Relaxed structures from a DFT study of the aqueous cleavage of the Si-C bond of Si(OH)3-CH2SiH3 (a cluster model of SiC or SiCO) by acid hydrolysis with H3O⁺; 4 further explicit waters

They can include metastable forms and fragments. Learned potentials proposed many of the starting structures.

The reactants' complex (1 C, 19 H, 8 O and 2 Si atoms, charge +1, singlet), relaxed in B3LYP-D4 in a continuum of water:
30
pbc="F F F"
O 0.688 0.918 1.11
Si -0.871 0.996 0.653
O -0.886 0.861 -1.005
O -1.725 -0.333 1.167
C -1.619 2.58 1.218
Si -0.684 4.162 0.828
O -0.478 -2.764 0.624
O 0.718 -0.644 -2.447
O -0.237 -2.968 -2.069
O 2.965 -0.724 -1.257
O 1.902 -1.506 1.105
H 1.162 0.048 1.145
H -1.735 0.932 -1.47
H -2.036 -0.351 2.086
H -1.761 2.529 2.312
H -2.627 2.66 0.772
H -0.415 4.271 -0.629
H 0.614 4.199 1.548
H -1.481 5.346 1.243
H -0.814 -3.499 1.159
H -1.035 -1.983 0.85
H 3.565 -1.377 -1.65
H 0.132 -0.026 -1.908
H 1.652 -0.663 -1.996
H -0.405 -2.978 -1.091
H -1.102 -3.102 -2.488
H 2.709 -1.086 -0.372
H 0.313 -1.593 -2.339
H 2.374 -1.802 1.899
H 1.121 -2.104 1.001

The products' complex (1 C, 19 H, 8 O and 2 Si atoms, charge +1, singlet), relaxed in B3LYP-D4 in a continuum of water:
30
pbc="F F F"
O 0.256 1.593 1.359
Si 0.451 0.182 2.131
O -0.901 -0.412 2.805
O 0.992 -1.014 1.111
C 1.632 0.499 -2.082
Si 2.579 1.964 -1.413
O -1.833 -0.634 -1.92
O 1.553 0.548 3.281
O -0.792 -2.289 -0.346
O -1.407 1.822 -0.781
O -2.41 -2.449 1.694
H -0.356 1.659 0.585
H -1.431 -1.138 2.404
H 1.833 -0.88 0.645
H 1.146 0.753 -3.038
H 2.307 -0.355 -2.253
H 3.235 1.634 -0.119
H 3.645 2.384 -2.364
H 1.685 3.131 -1.195
H -1.399 -0.639 -2.788
H -1.685 0.274 -1.554
H -1.481 -2.447 0.377
H 0.853 0.187 -1.372
H 1.784 -0.129 3.934
H -0.035 -1.825 0.131
H -1.208 -1.6 -1.025
H -0.999 2.438 -1.412
H -2.245 2.244 -0.528
H -2.425 -3.283 2.193
H -3.342 -2.221 1.539

An intermediate (1 C, 19 H, 8 O and 2 Si atoms, charge +1, singlet), relaxed in B3LYP-D4 in a continuum of water:
30
pbc="F F F"
O -1.294 0.645 -1.413
Si -1.286 0.776 0.179
O -1.275 -0.534 1.089
O -2.327 1.897 0.637
C 0.617 1.675 0.586
Si 2.428 2.298 0.802
O 0.31 -2.49 0.575
O 2.12 -0.858 -0.698
O -2.943 2.3 3.152
O -0.758 -3.531 -1.8
O 0.193 -1.114 -2.659
H -0.736 -0.029 -1.912
H -0.661 -1.333 0.896
H -2.55 2.039 1.609
H 0.271 1.679 1.63
H 0.223 2.463 -0.073
H 3.034 2.381 -0.542
H 3.133 1.323 1.659
H 2.363 3.628 1.444
H 1.082 -2.001 0.2
H -0.076 -2.957 -0.199
H 1.621 -0.924 -1.543
H 0.918 0.71 0.136
H 3.038 -1.082 -0.91
H -2.183 2.598 3.677
H -3.238 1.483 3.586
H -1.722 -3.642 -1.84
H -0.393 -4.353 -2.167
H 0.248 -1.026 -3.623
H -0.161 -2.021 -2.478
